Relaxed structures from a DFT study of AlCl3 adsorbed on a free monolayer of MoSe2

They can include metastable forms and reference structures, such as a clean host or a free molecule. Learned potentials proposed many of the starting structures, and made any amorphous part.

A slab (1 Al, 3 Cl, 16 Mo and 32 Se atoms), relaxed in r2SCAN+rVV10 with the first atom held:
52
Lattice="13.2216 0 0 -6.6108 11.4502 0 0 0 24" pbc="T T F"
Se 1.653 0.954 5
Se 4.958 0.955 4.998
Se 8.263 0.953 4.997
Se 11.569 0.952 5.003
Se 0.002 3.818 5.003
Se 3.305 3.819 5.003
Se 6.611 3.819 5.003
Se 9.914 3.818 5.002
Se -1.653 6.679 4.999
Se 1.655 6.678 5.003
Se 4.958 6.679 5.005
Se 8.261 6.678 5.003
Se -3.306 9.541 4.999
Se 0.001 9.541 4.999
Se 3.308 9.54 5.003
Se 6.608 9.54 5.003
Mo 0.002 1.907 6.657
Mo 3.306 1.909 6.656
Mo 6.611 1.908 6.655
Mo 9.914 1.907 6.656
Mo -1.653 4.773 6.657
Mo 1.654 4.771 6.662
Mo 4.958 4.771 6.661
Mo 8.262 4.771 6.661
Mo -3.306 7.633 6.656
Mo 0 7.633 6.656
Mo 3.306 7.633 6.662
Mo 6.611 7.633 6.662
Mo -4.958 10.495 6.656
Mo -1.653 10.496 6.654
Mo 1.653 10.495 6.655
Mo 4.958 10.494 6.662
Se 1.657 0.952 8.312
Se 4.958 0.953 8.312
Se 8.259 0.952 8.311
Se 11.569 0.96 8.313
Se -0.004 3.814 8.313
Se 3.306 3.814 8.317
Se 6.61 3.814 8.317
Se 9.92 3.813 8.312
Se -1.653 6.683 8.312
Se 1.651 6.681 8.317
Se 4.958 6.679 8.319
Se 8.265 6.68 8.317
Se -3.305 9.542 8.312
Se -0.001 9.542 8.312
Se 3.303 9.542 8.317
Se 6.613 9.542 8.318
Al 11.568 2.82 11.457
Cl 0.144 1.795 11.603
Cl 9.78 1.779 11.602
Cl -1.663 4.89 11.603

A slab (16 Mo and 32 Se atoms), relaxed in r2SCAN+rVV10 with the first atom held:
48
Lattice="13.2216 0 0 -6.6108 11.4502 0 0 0 20" pbc="T T F"
Se 1.653 0.954 5
Se 4.958 0.954 4.999
Se 8.264 0.954 4.999
Se 11.569 0.954 4.999
Se 0 3.816 5
Se 3.306 3.817 4.999
Se 6.611 3.816 4.999
Se 9.916 3.817 4.999
Se -1.653 6.679 4.999
Se 1.653 6.679 4.999
Se 4.958 6.679 4.999
Se 8.264 6.679 4.999
Se -3.305 9.542 4.999
Se 0 9.542 4.999
Se 3.306 9.541 4.999
Se 6.611 9.542 4.999
Mo 0 1.909 6.656
Mo 3.306 1.908 6.656
Mo 6.611 1.908 6.655
Mo 9.916 1.908 6.656
Mo -1.653 4.771 6.656
Mo 1.653 4.771 6.656
Mo 4.958 4.771 6.656
Mo 8.264 4.771 6.656
Mo -3.305 7.633 6.656
Mo 0 7.633 6.656
Mo 3.306 7.633 6.656
Mo 6.611 7.633 6.656
Mo -4.958 10.496 6.656
Mo -1.653 10.496 6.655
Mo 1.653 10.496 6.656
Mo 4.958 10.496 6.656
Se 1.653 0.954 8.312
Se 4.958 0.954 8.312
Se 8.264 0.954 8.312
Se 11.569 0.954 8.312
Se 0 3.817 8.312
Se 3.306 3.817 8.312
Se 6.611 3.817 8.312
Se 9.916 3.817 8.312
Se -1.653 6.679 8.312
Se 1.653 6.679 8.312
Se 4.958 6.679 8.312
Se 8.264 6.679 8.312
Se -3.305 9.542 8.312
Se 0 9.542 8.312
Se 3.305 9.542 8.312
Se 6.611 9.542 8.312
